Relaxed structures: amorphous SiO2/HfO2 with an oxide layer of 75% Dy and 25% Bi

Each slab has the added oxide between SiO2 below and HfO2 above. Learned potentials melted, quenched and relaxed it. DFT then relaxed only its middle, for up to 12 steps.

A slab (Bi2Dy6Hf24O108Si24), relaxed in r2SCAN:
164
Lattice="10.5 0 0 0 10.5 0 0 0 29" pbc="T T F"
O 6.974 1.133 5.012
O 1.548 0.157 5.237
O 4.211 0.313 5.193
O 9.504 0.503 5.202
O 8.792 3.213 5.202
Si 8.408 1.641 5.601
O 10.424 8.464 5.73
Si 5.689 0.572 5.863
Si 2.854 0.858 5.909
O 9.564 5.928 5.85
Si 0.152 10.073 5.896
O 3.076 2.492 5.984
Si 8.686 4.574 6.147
O 7.142 5.053 6.129
O 6.045 9.573 6.357
Si 9.586 7.378 6.627
O 4.683 4.481 6.746
O 8.088 7.968 6.727
O 5.433 1.809 6.9
Si 4.251 2.934 7.045
O 8.391 1.663 7.236
Si 5.97 5.375 7.193
O 5.741 6.997 7.272
Si 6.633 8.383 7.27
O 2.651 0.529 7.519
O 0.215 10.229 7.531
O 0.504 2.255 7.574
O 9.149 4.119 7.641
Si 9.465 2.589 8.038
Si 1.196 0.878 8.153
O 10.138 7.206 8.161
O 3.826 2.789 8.585
O 6.43 4.784 8.629
O 6.766 9.087 8.712
O 9.271 2.176 9.579
Si 10.379 6.644 9.696
O 1.111 0.945 9.779
O 0.623 5.162 9.832
Si 5.955 5.458 10.047
Si 3.952 3.423 10.074
O 5.986 7.06 10.117
Si 6.199 8.662 10.13
O 4.429 4.976 10.165
O 8.948 6.374 10.518
O 0.648 7.781 10.483
Si 10.361 1.62 10.645
O 4.838 9.394 10.568
O 2.509 3.474 10.758
O 5.075 2.581 10.893
Si 1.146 4.278 11.116
O 7.337 9.094 11.203
O 6.875 4.982 11.31
O 0.215 2.966 11.496
O 9.876 0.482 11.659
Si 8.149 5.877 11.821
Dy 0.805 9.118 12.063
Si 4.422 9.623 12.144
O 2.884 9.291 12.284
Si 5.529 2.087 12.369
O 1.254 5.229 12.407
O 4.892 0.629 12.549
Si 7.09 8.614 12.727
O 7.096 2.149 12.8
O 7.625 7.085 12.791
O 8.88 4.92 12.926
O 5.469 8.638 13.013
O 4.874 3.161 13.461
Dy 8.94 1.044 13.667
O 7.906 9.587 13.716
O 0.185 7.742 13.831
O 0.773 0.189 13.885
Bi 0.104 5.629 14.114
Dy 7.178 3.934 14.37
O 2.584 2.203 14.581
Si 2.128 0.652 14.667
O 3.511 10.271 14.652
Si 3.922 3.147 14.826
O 3.33 4.616 15.046
O 8.519 2.555 15.18
O 6.11 5.995 15.33
O 8.521 5.23 15.661
Dy 3.938 6.511 15.666
Dy 0.08 9.084 15.68
O 9.013 0.103 15.942
O 5.011 2.689 15.956
Bi 7.05 9.811 16.023
Si 7.481 6.332 16.145
O 1.629 0.204 16.175
O 8.323 7.79 16.166
O 2.147 8.012 16.326
O 5.002 8.357 16.469
Hf 3.401 9.683 16.55
Dy 8.853 2.147 17.421
O 6.794 0.921 17.627
O 3.662 0.84 17.782
O 7.068 6.335 17.777
O 3.681 6.311 17.863
O 0.214 1.107 18.031
Hf 5.313 2.385 18.049
O 6.992 3.543 17.954
O 0.213 3.641 17.957
O 10.492 8.892 17.972
O 3.489 3.482 18.117
O 0.017 6.414 18.05
O 7.074 8.886 18.168
Hf 1.739 2.353 18.42
Hf 1.723 7.527 18.436
Hf 8.843 7.609 18.441
Hf 5.314 7.649 18.484
O 3.491 8.806 18.464
O 8.735 0.878 19.531
Hf 3.622 4.928 19.546
Hf 10.488 4.889 19.527
Hf 7.109 4.789 19.552
Hf 0.022 10.307 19.554
Hf 7.063 10.387 19.595
O 5.329 1.01 19.741
O 1.874 6.026 19.739
Hf 3.643 10.391 19.713
O 5.377 6.109 19.758
O 8.705 6.133 19.757
O 1.894 0.894 19.859
O 5.312 3.6 19.961
O 8.81 3.662 20.035
O 1.588 8.797 20.037
O 8.844 8.87 20.035
O 1.743 3.558 20.056
O 5.346 8.922 20.075
O 0.045 4.763 21.709
O 3.537 4.763 21.706
O 7.049 4.761 21.709
O 0.044 10.011 21.702
O 3.541 10.01 21.701
O 7.049 10.01 21.703
O 0.042 2.234 21.904
O 3.54 2.234 21.901
O 7.045 2.233 21.899
O 0.041 7.482 21.902
O 3.543 7.482 21.902
O 7.042 7.481 21.898
Hf 1.791 3.349 22.193
Hf 5.292 3.347 22.186
Hf 8.794 3.351 22.191
Hf 1.791 8.597 22.184
Hf 5.293 8.597 22.186
Hf 8.792 8.599 22.184
Hf 0.042 0.759 23.29
Hf 3.541 0.758 23.288
Hf 7.044 0.762 23.288
Hf 0.041 6.012 23.295
Hf 3.541 6.011 23.293
Hf 7.042 6.013 23.292
O 1.791 1.905 23.719
O 5.293 1.906 23.711
O 8.792 1.908 23.718
O 1.794 4.715 23.669
O 5.289 4.716 23.657
O 8.797 4.716 23.668
O 1.791 7.158 23.716
O 5.293 7.159 23.719
O 8.788 7.16 23.716
O 1.794 9.962 23.658
O 5.293 9.965 23.657
O 8.795 9.965 23.66

A slab (Bi2Dy6Hf24O108Si24), relaxed in r2SCAN:
164
Lattice="10.5 0 0 0 10.5 0 0 0 29" pbc="T T F"
O 3.003 5.303 5.107
O 2.218 7.992 5.141
O 0.328 6.162 5.34
O 0.389 10.054 5.377
Si 1.937 6.441 5.645
O 3.007 0.001 5.67
O 3.948 2.685 5.661
O 8.006 0.011 5.798
O 5.602 4.932 5.887
O 9.13 8.247 5.866
Si 1.809 9.397 5.903
Si 4.059 4.326 5.953
O 8.254 5.712 6.105
Si 9.542 6.713 6.218
Si 9.46 9.825 6.161
Si 3.913 1.186 6.38
O 5.473 0.71 6.536
Si 6.841 5.403 6.885
Si 6.946 0.243 7.042
O 2.064 6.485 7.27
O 3.537 4.511 7.434
O 1.465 8.93 7.465
O 6.519 6.773 7.708
O 10.076 6.903 7.745
O 9.767 10.467 7.651
O 3.166 1.264 7.825
O 7.048 4.171 7.94
O 6.835 9.361 7.912
O 7.665 1.368 7.993
Si 1.074 7.456 8.106
Si 9.141 1.09 8.667
Si 6.793 7.977 8.767
O 10.055 2.446 8.903
Si 3.559 4.184 8.988
O 2.12 3.42 9.211
Si 2.846 0.524 9.352
O 4.76 3.294 9.455
O 3.398 9.481 9.545
Si 0.603 3.424 9.675
O 0.088 4.965 9.667
O 1.143 7.397 9.706
O 5.472 7.762 9.693
O 3.65 5.636 9.755
O 8.082 8.019 9.756
O 1.251 0.422 9.931
Dy 6.749 3.59 9.933
O 9.084 0.458 10.126
Si 4.904 6.407 10.465
O 3.63 1.288 10.574
Si 0.476 6.228 10.593
Si 10.469 0.048 10.904
O 6.099 5.45 10.873
O 6.369 1.706 11.064
Si 3.825 8.974 11.075
Si 8.804 8.038 11.188
O 0.661 3.068 11.252
O 10.102 9.01 11.276
O 9.516 6.556 11.355
Si 5.002 1.001 11.46
O 5.118 9.868 11.513
O 4.083 7.355 11.573
O 1.339 6.007 11.928
O 2.591 9.126 12.093
O 10.32 0.911 12.285
O 8.749 3.288 12.27
Si 10.163 2.52 12.408
O 7.82 8.228 12.46
O 4.676 1.523 12.999
Bi 2.947 2.713 13.246
Hf 2.502 7.36 13.23
O 4.113 4.775 13.417
Dy 10.178 5.313 13.384
Bi 7.173 2.108 13.701
O 6.133 6.563 13.67
O 0.282 3.192 13.768
Si 7.42 7.506 13.854
Si 5.47 5.165 14.202
O 1.403 8.661 14.25
O 1.744 0.967 14.255
O 6.779 4.165 14.307
O 1.455 5.851 14.396
O 8.74 6.683 14.45
O 3.64 7.157 14.82
Si 1.896 10.008 14.962
O 7.094 8.476 15.128
O 8.776 1.635 15.153
O 3.221 3.007 15.337
O 3.448 10.026 15.537
O 6.058 1.982 15.617
Hf 2.838 5.178 15.667
Dy 0.417 2.047 15.754
O 4.964 5.189 15.787
Dy 4.952 8.441 16.148
O 0.86 10.182 16.229
Hf 4.325 1.317 16.459
O 1.049 4.141 16.457
Hf 8.533 7.33 16.531
Dy 7.781 0.489 16.818
Dy 6.487 3.9 16.807
O 5.594 10.382 17.037
O 7.191 6.121 17.226
O 2.539 6.167 17.433
O 8.304 8.877 17.595
O 10.025 1.243 17.708
O 2.543 1.362 17.673
O 10.058 6.692 17.662
O 7.549 2.317 17.94
O 4.787 2.686 17.932
O 4.941 7.52 18.083
Hf 0.813 5.033 18.213
Hf 1.181 10.361 18.219
O 2.596 9.029 18.566
O 9.804 3.985 18.935
O 6.334 4.393 19.093
Hf 3.09 7.225 19.093
O 2.285 4.111 19.189
Hf 6.289 6.372 19.161
Hf 9.666 2.143 19.442
Hf 2.942 2.343 19.426
O 10.34 9.477 19.351
Hf 6.278 2.428 19.546
Hf 9.826 7.669 19.527
O 1.073 6.593 19.824
O 1.125 1.353 19.89
O 8.093 6.715 19.967
O 7.969 1.308 20.1
O 4.626 1.377 20.075
O 4.511 6.212 20.097
O 2.83 2.473 21.679
O 6.327 2.474 21.675
O 9.828 2.475 21.676
O 2.83 7.721 21.663
O 6.334 7.724 21.662
O 9.837 7.721 21.66
O 2.834 5.191 21.862
O 6.332 5.194 21.855
O 9.832 5.194 21.86
O 2.832 10.446 21.867
O 6.33 10.448 21.87
O 9.833 10.448 21.864
Hf 1.083 6.309 22.142
Hf 4.582 6.31 22.141
Hf 8.082 6.312 22.14
Hf 1.082 1.062 22.158
Hf 4.581 1.063 22.163
Hf 8.082 1.063 22.159
Hf 9.834 8.97 23.248
Hf 2.832 3.726 23.261
Hf 6.331 3.73 23.256
Hf 9.83 3.727 23.258
Hf 2.832 8.97 23.25
Hf 6.332 8.972 23.252
O 1.077 2.428 23.633
O 4.583 2.431 23.636
O 8.08 2.433 23.632
O 1.082 7.673 23.618
O 4.585 7.678 23.614
O 8.085 7.679 23.614
O 1.082 4.871 23.676
O 4.583 4.875 23.676
O 8.079 4.877 23.674
O 1.082 10.115 23.68
O 4.579 10.118 23.685
O 8.085 10.119 23.68

A slab (Bi2Dy6Hf24O108Si24), relaxed in r2SCAN:
164
Lattice="10.5 0 0 0 10.5 0 0 0 29" pbc="T T F"
O 7.656 1.917 5.242
O 2.867 2.865 5.207
O 5.545 3.432 5.173
O 0.218 3.483 5.168
O 0.972 0.906 5.305
O 0.403 8.743 5.362
O 8.999 10.304 5.362
O 10.279 6.094 5.479
O 8.203 4.44 5.578
Si 1.363 2.436 5.695
Si 7.058 3.302 5.79
Si 9.795 4.607 5.929
O 2.228 7.192 5.891
Si 0.024 10.211 5.883
Si 7.805 0.562 6.107
Si 4.264 2.882 6.053
Si 0.621 7.326 6.102
O 6.435 10.212 6.103
O 4.045 9.175 6.352
O 4.459 1.349 6.581
Si 3.308 7.849 6.9
Si 5.028 10.358 6.885
O 4.31 6.599 7.19
O 1.403 2.57 7.317
O 4.238 3.925 7.31
O 6.815 3.069 7.361
O 10.083 4.404 7.54
O 0.079 10.281 7.521
O 8.265 0.832 7.652
O 2.075 5.135 7.722
O 0.199 7.421 7.687
Si 3.682 5.298 7.944
Si 1.043 3.939 8.117
O 2.537 8.238 8.289
O 5.268 10.115 8.464
Si 9.358 0.05 8.573
Si 6.986 3.256 8.94
Si 1.183 7.584 8.987
O 8.574 9.369 9.329
O 8.525 3.072 9.383
O 6.689 4.82 9.358
O 3.95 5.363 9.534
O 6.039 2.115 9.566
O 0.7 3.499 9.623
Si 5.222 0.687 9.745
O 10.06 1.035 9.705
O 3.655 1.082 9.891
O 8.503 6.795 9.911
O 1.659 6.406 10.024
O 0.264 8.426 10.027
Si 9.896 2.618 10.066
Si 9.142 8.243 10.378
Si 7.303 5.849 10.463
Si 2.989 5.823 10.767
Bi 2.152 0.188 10.961
O 5.771 10.467 11.05
O 6.186 6.754 11.189
O 9.721 2.888 11.639
O 2.696 4.551 11.71
O 7.821 4.875 11.661
O 3.696 6.979 11.67
O 1.781 2.036 11.766
O 8.914 8.451 11.932
Si 2.79 3.086 12.438
Si 5.158 7.036 12.427
O 4.356 2.601 12.505
Si 8.739 3.83 12.469
O 3.052 10.19 12.845
Dy 5.426 0.077 13.1
O 7.625 2.898 13.187
O 5.507 8.39 13.245
O 9.583 4.683 13.534
Dy 5.697 3.838 13.58
O 5.274 5.931 13.623
O 7.582 0.057 13.983
O 2.367 3.286 14.008
Dy 8.707 8.634 14.047
Hf 2.326 9.569 14.623
O 2.892 7.656 14.704
O 0.243 9.352 14.73
O 10.056 1.767 14.871
Hf 7.985 1.724 14.952
O 5.734 2.135 14.987
Si 9.37 4.933 15.134
O 4.353 10.102 15.199
O 9.051 6.508 15.339
Hf 1.186 2.765 15.501
Dy 5.149 7.821 15.571
O 2.094 0.887 15.679
O 8.221 3.888 15.677
O 0.285 4.519 15.813
O 7.302 8.368 15.803
Hf 4.154 1.439 16.044
Bi 1.781 6.881 16.391
Dy 10.317 0.07 16.578
O 2.973 3.159 16.749
O 8.328 1.185 16.792
O 6.309 6.104 16.794
O 2.16 8.979 16.837
O 3.737 6.524 17.075
Hf 8.076 7.13 17.168
O 0.283 2.062 17.581
O 9.525 8.689 17.639
O 4.862 1.327 17.759
Dy 8.725 3.231 17.828
O 4.895 8.782 17.78
O 9.273 5.49 17.937
Si 2.908 3.737 18.298
O 1.763 4.892 18.348
Hf 5.138 6.094 18.424
Hf 3.04 8.909 18.717
O 4.356 4.277 18.835
O 7.013 3.092 19.024
O 6.917 7.284 18.952
O 1.486 7.54 19.039
O 1.513 10.289 19.032
Hf 5.864 1.632 19.417
O 2.485 2.588 19.352
Hf 0.15 5.491 19.377
Hf 10.431 8.855 19.429
O 6.993 0.081 19.463
Hf 0.725 1.659 19.502
Hf 5.945 8.946 19.514
O 9.994 3.555 19.789
O 4.253 7.386 19.832
O 9.71 0.212 19.93
O 4.259 10.304 19.914
O 9.562 7.123 20.003
O 0.284 1.851 21.559
O 5.533 1.85 21.557
O 0.285 5.352 21.56
O 5.535 5.352 21.559
O 0.285 8.851 21.558
O 5.535 8.85 21.559
O 3.006 1.849 21.753
O 8.256 1.848 21.752
O 3.006 5.347 21.754
O 8.257 5.348 21.754
O 3.007 8.846 21.754
O 8.256 8.848 21.754
Hf 4.12 0.098 22.041
Hf 9.37 0.098 22.041
Hf 4.12 3.597 22.042
Hf 9.372 3.597 22.042
Hf 4.121 7.098 22.043
Hf 9.371 7.099 22.042
Hf 1.534 1.847 23.142
Hf 6.783 1.846 23.142
Hf 1.534 5.346 23.145
Hf 6.785 5.346 23.144
Hf 1.535 8.845 23.144
Hf 6.784 8.846 23.142
O 0.239 0.1 23.515
O 5.488 0.102 23.515
O 0.238 3.6 23.516
O 5.489 3.6 23.514
O 0.238 7.102 23.518
O 5.488 7.1 23.518
O 2.68 0.096 23.564
O 7.93 0.096 23.565
O 2.68 3.596 23.568
O 7.93 3.596 23.567
O 2.679 7.094 23.567
O 7.929 7.096 23.566

A slab (Bi2Dy6Hf24O108Si24), relaxed in r2SCAN:
164
Lattice="10.5 0 0 0 10.5 0 0 0 29" pbc="T T F"
O 1.528 5.65 5.122
O 10.086 7.745 5.222
O 2.357 2.89 5.324
O 7.409 8.107 5.31
O 4.692 8.739 5.263
O 2.846 0.21 5.371
O 0.362 1.265 5.397
O 3.949 4.829 5.747
O 2.122 8.178 5.742
Si 0.961 7.053 5.804
O 8.904 10.155 5.791
Si 1.901 1.433 5.886
Si 2.369 4.428 5.877
Si 8.849 8.543 5.943
O 8.444 2.309 6.023
O 6.804 4.389 6.036
Si 3.306 9.261 5.97
Si 5.981 8.136 6.074
Si 9.491 1.085 6.243
Si 5.364 5.053 6.517
O 5.612 6.641 6.557
Si 8.04 3.655 6.846
O 9.398 4.539 7.098
O 1.598 4.3 7.333
O 0.579 6.617 7.321
O 6.166 9.104 7.381
O 1.927 1.31 7.518
O 8.875 8.168 7.517
O 3.611 9.394 7.569
O 9.86 1.13 7.83
Si 0.256 5.11 7.836
O 5.057 4.369 7.948
O 7.438 3.297 8.323
Si 4.966 9.235 8.46
Si 0.757 1.27 8.635
Si 8.486 7.935 9.037
Si 6.062 3.826 9.074
O 7.319 6.827 9.082
O 4.917 7.809 9.313
O 0.165 5.12 9.443
O 0.871 10.324 9.404
O 5.206 10.487 9.43
O 7.867 9.249 9.726
O 0.894 2.402 9.77
O 5.574 2.562 9.919
Si 5.976 6.76 9.989
O 9.72 7.455 9.956
O 5.908 5.108 10.095
Si 5.75 1.069 10.5
Si 10.079 6.023 10.68
O 7.3 0.866 10.943
Si 0.668 10.059 10.966
Si 8.053 9.947 11.172
Si 1.385 2.458 11.346
O 8.793 5.312 11.293
O 2.982 2.741 11.472
O 1.552 8.832 11.513
O 9.633 10.052 11.463
O 6.079 7.122 11.557
O 1.296 0.834 11.802
O 4.857 0.967 11.831
O 0.629 6.401 11.864
O 0.542 3.37 12.298
Si 1.78 7.432 12.4
O 7.354 9.156 12.381
Bi 7.184 4.801 12.508
O 3.191 6.726 12.488
Si 4.011 2.131 12.584
Si 6.524 7.885 12.961
O 4.896 3.266 13.331
O 7.405 6.655 13.65
O 3.272 1.469 13.874
O 1.7 8.114 13.912
Dy 1.736 10.288 13.889
O 8.415 3.923 13.952
O 5.372 8.226 14.006
Dy 0.232 4.232 14.289
O 10.222 0.534 14.447
Dy 3.601 7.116 14.661
O 7.599 1.007 14.766
O 10.342 6.129 14.932
O 8.556 8.917 14.856
Si 8.812 10.454 15.098
Hf 3.99 3.233 15.225
O 3.517 5.091 15.345
Hf 7.761 2.829 15.505
O 1.935 3.118 15.558
Dy 8.601 6.914 15.587
O 6.07 3.822 15.81
O 2.068 10.368 15.977
O 9.626 3.332 16.076
Dy 0.6 1.516 16.306
O 9.063 0.238 16.724
O 3.848 8.235 16.714
Bi 5.693 9.188 17.136
O 4.301 2.864 17.34
O 7.799 5.421 17.619
O 8.166 8.085 17.575
O 7.693 2.762 17.665
O 0.724 8.296 17.726
O 4.266 0.112 17.841
Dy 2.488 4.313 17.772
O 0.556 5.532 17.837
Hf 2.457 9.54 17.829
Hf 5.964 4.183 17.94
O 4.422 5.5 17.867
O 0.732 2.978 17.953
Hf 9.531 4.126 18.146
O 0.771 0.322 18.153
Hf 9.615 9.38 18.229
O 5.863 7.965 18.881
Hf 7.807 6.821 19.236
O 2.686 8.007 19.242
Hf 4.327 1.543 19.295
Hf 0.828 6.874 19.292
Hf 4.272 6.755 19.384
Hf 7.696 1.647 19.452
Hf 0.992 1.771 19.517
O 2.714 2.795 19.487
O 5.923 2.868 19.483
O 9.468 2.744 19.647
O 9.166 0.161 19.739
O 9.553 7.947 19.698
O 2.585 0.253 19.806
O 6.12 0.342 19.768
O 9.383 5.442 19.776
O 2.481 5.542 19.784
O 6.131 5.543 19.779
O 0.757 1.4 21.467
O 4.258 1.399 21.469
O 7.76 1.402 21.468
O 0.76 6.649 21.466
O 4.259 6.649 21.464
O 7.758 6.651 21.466
O 0.762 4.123 21.663
O 4.261 4.122 21.664
O 7.76 4.124 21.662
O 0.765 9.374 21.665
O 4.261 9.372 21.664
O 7.761 9.374 21.663
Hf 9.511 5.238 21.949
Hf 2.511 5.237 21.951
Hf 6.011 5.238 21.95
Hf 2.513 10.488 21.954
Hf 6.011 10.488 21.953
Hf 9.512 10.487 21.951
Hf 0.761 2.651 23.052
Hf 4.261 2.652 23.053
Hf 7.761 2.652 23.052
Hf 0.762 7.901 23.051
Hf 4.261 7.9 23.051
Hf 7.76 7.902 23.051
O 2.509 1.359 23.423
O 6.011 1.359 23.423
O 9.511 1.355 23.424
O 2.513 6.609 23.421
O 6.009 6.608 23.421
O 9.51 6.606 23.421
O 2.511 3.8 23.481
O 6.011 3.8 23.478
O 9.511 3.797 23.474
O 2.511 9.049 23.483
O 6.011 9.049 23.479
O 9.511 9.046 23.474

A slab (Bi2Dy6Hf24O108Si24), relaxed in r2SCAN:
164
Lattice="10.5 0 0 0 10.5 0 0 0 29" pbc="T T F"
O 2.196 9.582 5.07
O 3.457 1.497 5.21
O 4.907 9.695 5.229
O 2.229 6.995 5.355
O 3.56 4.339 5.453
O 10.252 8.343 5.586
Si 3.481 10.419 5.641
Si 1.383 8.343 5.789
O 7.583 8.795 5.84
Si 3.714 2.834 6.139
Si 2.72 5.62 6.119
Si 6.082 9.27 6.305
O 9.355 0.16 6.426
O 10.402 2.577 6.35
O 1.267 4.969 6.44
Si 9.071 9.065 6.497
O 5.261 2.635 6.66
O 6.335 0.138 7.121
Si 0.986 3.529 7.114
Si 9.438 1.567 7.206
O 2.467 2.821 7.236
O 5.471 8.047 7.169
O 3.37 10.364 7.281
O 7.912 2.169 7.359
O 3.667 6.087 7.366
O 1.453 8.596 7.395
Si 6.341 1.71 7.476
O 9.073 8.654 8.085
Si 4.519 7.212 8.178
Si 2.511 9.425 8.299
O 0.241 3.894 8.487
O 10.253 1.353 8.6
O 9.43 6.233 8.826
O 3.45 8.221 8.889
O 5.902 1.864 9.011
O 5.428 6.474 9.262
Si 9.139 7.717 9.38
O 1.769 10.273 9.443
Si 10.306 5.059 9.568
Si 0.644 0.934 9.919
O 7.68 7.661 10.141
O 1.202 5.517 10.323
O 10.359 8.157 10.277
O 1.587 2.174 10.359
Si 6.473 1.666 10.491
Si 6.424 6.696 10.547
Bi 2.653 3.874 10.582
O 9.425 4.48 10.79
O 6.786 0.115 10.906
O 7.702 2.631 10.88
O 6.906 5.21 10.964
O 10.168 0.52 11.115
O 5.215 2.111 11.421
Si 8.02 4.132 11.522
O 5.541 7.391 11.713
Dy 1.036 7.621 11.944
Bi 4.738 9.594 11.866
Dy 8.532 10.441 12.321
O 3.024 6.427 12.588
O 2.305 3.778 12.666
O 2.332 9.325 12.709
O 9.586 8.456 12.771
Si 5.536 1.974 13.037
O 8.027 4.116 13.111
Si 2.371 5.22 13.445
O 6.982 1.328 13.47
O 4.393 0.943 13.55
O 0.794 5.841 13.594
O 5.732 9.066 13.556
O 5.301 3.421 13.697
Dy 4.849 6.914 13.987
Si 2.115 9.559 14.313
Si 9.575 8.607 14.391
O 0.608 9.079 14.684
O 8.432 9.699 14.66
O 3.251 4.955 14.75
Dy 3.501 2.657 14.937
O 3.199 8.465 14.934
Dy 7.109 3.66 15.044
O 2.348 0.445 15.12
Si 0.146 6.032 15.115
O 9.422 7.13 15.106
Dy 6.314 10.359 15.257
O 5.951 5.62 15.435
O 9.985 4.601 15.483
O 8.94 2.264 15.83
O 5.524 2.003 15.877
O 1.294 2.568 15.865
O 5.337 8.162 15.914
O 1.379 6.538 15.979
Si 10.301 3.124 16.096
Si 3.819 8.743 16.472
O 4.383 10.263 16.923
Hf 1.964 0.807 17.178
Hf 5.796 6.533 17.218
O 2.284 9.161 17.202
O 7.091 0.296 17.522
O 0.045 0.55 17.642
O 3.433 2.372 17.645
O 7.502 5.455 17.611
O 10.181 3.179 17.73
O 3.81 7.49 17.654
O 7.054 2.84 17.838
O 7.147 7.991 17.821
Hf 5.395 1.581 17.91
Hf 1.608 7.061 17.88
O 10.371 8.262 17.933
Hf 8.738 1.588 18.027
O 10.491 5.783 18.03
Hf 8.83 6.854 18.374
O 5.151 5.125 18.627
O 2.214 5.371 18.906
O 2.061 0.189 19.189
Hf 3.448 3.889 19.273
Hf 7.027 4.251 19.27
Hf 3.618 9.264 19.318
Hf 6.985 9.434 19.263
Hf 0.134 9.687 19.291
O 5.211 0.122 19.36
O 8.778 0.132 19.448
Hf 0.047 4.269 19.366
O 5.278 2.843 19.723
O 8.811 2.861 19.745
O 1.814 8.148 19.743
O 1.689 2.995 19.818
O 8.731 5.402 19.791
O 5.31 8.146 19.797
O 8.699 8.177 19.862
O 0.02 4.055 21.43
O 3.519 4.053 21.431
O 7.021 4.055 21.43
O 0.02 9.303 21.412
O 3.516 9.302 21.412
O 7.018 9.303 21.414
O 0.021 1.532 21.621
O 3.524 1.529 21.62
O 7.023 1.531 21.622
O 0.02 6.776 21.613
O 3.521 6.777 21.615
O 7.02 6.776 21.614
Hf 1.773 2.646 21.917
Hf 5.272 2.645 21.917
Hf 8.771 2.647 21.916
Hf 1.771 7.894 21.897
Hf 5.271 7.893 21.896
Hf 8.771 7.892 21.897
Hf 0.022 0.057 23
Hf 3.522 0.055 23
Hf 7.023 0.057 23.001
Hf 0.02 5.313 23.01
Hf 3.52 5.314 23.011
Hf 7.02 5.313 23.011
O 1.772 1.207 23.436
O 5.274 1.206 23.439
O 8.772 1.206 23.439
O 1.769 4.021 23.385
O 5.271 4.022 23.385
O 8.769 4.021 23.386
O 1.77 6.463 23.43
O 5.27 6.463 23.432
O 8.77 6.462 23.432
O 1.772 9.268 23.365
O 5.269 9.268 23.364
O 8.774 9.266 23.365

A slab (Bi2Dy6Hf24O108Si24), relaxed in r2SCAN:
164
Lattice="10.5 0 0 0 10.5 0 0 0 29" pbc="T T F"
O 2.8 1.732 5.003
O 3.78 4.45 5.096
O 2.109 9.531 5.236
O 5.702 6.305 5.351
O 2.849 6.98 5.428
Si 4.111 5.93 5.747
Si 3.501 2.99 5.785
O 8.087 7.658 5.821
Si 2.239 0.499 5.934
O 0.204 7.961 6.134
Si 1.842 8.138 6.077
O 8.111 5.045 6.224
Si 7.133 6.383 6.223
O 4.866 2.257 6.275
O 9.102 10.183 6.339
O 0.777 1.049 6.36
O 8.94 2.442 6.648
Si 9.228 8.556 6.591
Si 9.775 1.052 6.948
O 2.535 3.349 7.05
O 3.264 0.193 7.215
Si 8.142 3.76 7.249
O 4.159 5.885 7.371
O 6.579 3.515 7.527
O 2.259 8.384 7.646
Si 5.511 2.351 7.75
O 6.653 6.576 7.766
O 4.837 8.443 7.779
Si 3.508 9.333 8.109
Si 5.133 6.892 8.214
O 8.918 8.432 8.181
O 6.283 1.079 8.395
O 9.939 0.973 8.568
Si 2.794 3.078 8.619
O 4.367 2.756 8.818
O 8.663 4.085 8.76
O 1.806 1.958 9.159
O 2.606 4.456 9.449
O 3.413 9.884 9.608
Si 0.397 1.498 9.771
O 5.028 6.551 9.752
Si 8.581 8.665 9.762
Si 6.797 0.79 9.889
O 7.918 10.155 9.917
Si 8.623 3.335 10.215
O 7.479 2.173 10.357
O 10.075 2.699 10.48
O 7.468 7.722 10.512
O 9.861 8.489 10.726
O 0.731 0.409 10.874
O 5.521 0.415 10.86
Si 2.49 4.794 11.025
Si 4.153 10.008 11.032
O 0.969 5.087 11.326
Si 4.708 6.931 11.271
O 4.51 8.507 11.418
O 8.259 4.25 11.506
O 3.322 6.147 11.536
O 3.183 3.584 11.881
Dy 0.163 6.821 12.087
Si 7.288 7.685 12.16
O 3.296 0.015 12.293
O 5.745 4.03 12.256
O 5.936 6.741 12.327
Bi 10.162 10.2 12.458
O 1.244 8.685 12.607
Si 7.279 3.843 12.749
O 8.541 6.837 12.8
O 7.231 9.152 12.849
Si 4.317 3.814 13.022
Si 2.306 9.726 13.398
O 7.465 2.374 13.462
Bi 6.192 0.543 13.677
O 1.209 0.319 13.897
O 7.658 4.841 14.016
O 3.865 5.028 14.02
O 10.393 5.623 13.995
O 4.517 2.644 14.116
O 3.13 8.876 14.444
Si 8.862 6.005 14.453
Dy 3.984 7.061 15.245
O 8.684 7.476 15.157
O 7.272 0.215 15.388
O 5.692 8.332 15.511
Dy 0.646 4.275 15.712
Hf 3.882 3.833 15.824
Dy 7.11 3.732 16.033
O 9.01 5.141 16.024
Hf 7.432 8.715 16.005
O 2.238 2.747 16.052
O 5.509 5.345 16.104
O 2.337 5.574 16.07
O 5.242 2.596 16.611
Dy 1.954 0.912 17.433
O 0.061 2.184 17.631
O 3.877 7.256 17.58
O 7.687 2.152 17.669
O 7.38 7.284 17.65
O 3.847 10.231 17.726
Dy 5.777 0.804 17.753
O 0.442 4.753 17.849
O 0.389 7.219 17.807
O 7.601 9.885 17.789
O 0.217 10.042 17.765
O 3.856 4.637 17.931
O 7.327 4.754 17.978
Hf 5.59 6.028 18.11
Hf 2.146 6.088 18.14
Hf 9.171 6.075 18.098
Hf 9.175 0.846 18.276
O 2.265 2.324 19.11
Hf 0.425 3.372 19.338
Hf 0.435 8.714 19.318
Hf 3.854 8.881 19.255
O 5.604 2.301 19.385
Hf 7.407 3.352 19.421
Hf 7.341 8.632 19.416
Hf 3.918 3.4 19.486
O 9.098 7.541 19.535
O 2.217 7.591 19.503
O 5.583 7.566 19.468
O 9.183 4.805 19.743
O 9.168 2.246 19.774
O 2.109 4.813 19.836
O 5.615 4.84 19.841
O 2.096 10.057 19.785
O 5.69 10.06 19.765
O 9.136 10.064 19.866
O 0.389 3.678 21.481
O 3.889 3.677 21.478
O 7.389 3.676 21.48
O 0.388 8.928 21.477
O 3.89 8.926 21.478
O 7.389 8.927 21.479
O 0.389 0.955 21.675
O 3.889 0.953 21.674
O 7.39 0.954 21.676
O 0.39 6.206 21.672
O 3.889 6.204 21.676
O 7.391 6.203 21.675
Hf 2.139 5.092 21.963
Hf 5.639 5.091 21.963
Hf 9.14 5.091 21.963
Hf 2.138 10.341 21.96
Hf 5.639 10.341 21.963
Hf 9.138 10.342 21.962
Hf 0.39 2.427 23.064
Hf 3.89 2.427 23.061
Hf 7.389 2.429 23.064
Hf 0.39 7.676 23.061
Hf 3.89 7.677 23.063
Hf 7.391 7.676 23.062
O 2.142 3.722 23.435
O 5.635 3.722 23.436
O 9.136 3.723 23.438
O 2.138 8.972 23.434
O 5.639 8.971 23.436
O 9.138 8.972 23.436
O 2.139 1.281 23.486
O 5.639 1.281 23.487
O 9.14 1.283 23.488
O 2.138 6.531 23.488
O 5.64 6.531 23.488
O 9.142 6.531 23.488
